Relaxed crystal structures

Na2Ba6Nb2O9(PO4)2 (P-3m1), relaxed in HSE06:
{"group": "P-3m1", "cell": {"a": 5.825, "c": 14.561}, "sites": [["Na", "2c", 0, 0, 0.2524], ["Ba", "1a", 0, 0, 0], ["Ba", "1b", 0, 0, 0.5], ["Ba", "2d", "1/3", "2/3", 0.1554], ["Ba", "2d", "1/3", "2/3", 0.6808], ["Nb", "2d", "1/3", "2/3", 0.9121], ["P", "2d", "1/3", "2/3", 0.3956], ["O", "2d", "1/3", "2/3", 0.5002], ["O", "3e", 0.5, 0, 0], ["O", "6i", 0.1777, 0.8223, 0.8403], ["O", "6i", 0.1895, 0.8105, 0.3575]]}

Li7NbO6 (P1), relaxed in HSE06:
{"group": "P1", "cell": {"a": 5.902, "b": 5.94, "c": 5.806, "alpha": 53.59, "beta": 54.68, "gamma": 54.3}, "sites": [["Nb", "1a", 0, 0, 0], ["Li", "1a", 0.3613, 0.3455, 0.312], ["Li", "1a", 0.6513, 0.6159, 0.6929], ["Li", "1a", 0.1661, 0.4658, 0.7591], ["Li", "1a", 0.7586, 0.099, 0.5267], ["Li", "1a", 0.5111, 0.7958, 0.0802], ["Li", "1a", 0.9112, 0.4969, 0.2297], ["Li", "1a", 0.2556, 0.9024, 0.4957], ["O", "1a", 0.3816, 0.0783, 0.7521], ["O", "1a", 0.7812, 0.382, 0.0777], ["O", "1a", 0.1155, 0.78, 0.3697], ["O", "1a", 0.6488, 0.8876, 0.2432], ["O", "1a", 0.2295, 0.6279, 0.9194], ["O", "1a", 0.933, 0.228, 0.6109]]}

Sr3Nb2O7 (I4/mmm), relaxed in HSE06:
{"group": "I4/mmm", "cell": {"a": 4.009, "c": 20.676}, "sites": [["Sr", "2a", 0, 0, 0], ["Sr", "4e", 0, 0, 0.1862], ["Nb", "4e", 0, 0, 0.4025], ["O", "2b", 0, 0, 0.5], ["O", "4e", 0, 0, 0.303], ["O", "8g", 0, 0.5, 0.0969]]}

Sr3LaNb3O12 (R3), relaxed in HSE06:
{"group": "R3", "cell": {"a": 5.655, "c": 27.378}, "sites": [["Sr", "3a", 0, 0, 0], ["Sr", "3a", 0, 0, 0.1442], ["Sr", "3a", 0, 0, 0.4274], ["La", "3a", 0, 0, 0.572], ["Nb", "3a", 0, 0, 0.2869], ["Nb", "3a", 0, 0, 0.7094], ["Nb", "3a", 0, 0, 0.8625], ["O", "9b", -0.0003, 0.4349, 0.5784], ["O", "9b", 0.0042, 0.4353, 0.4057], ["O", "9b", 0.0023, 0.5666, 0.1668], ["O", "9b", 0.1157, 0.7798, 0.3231]]}
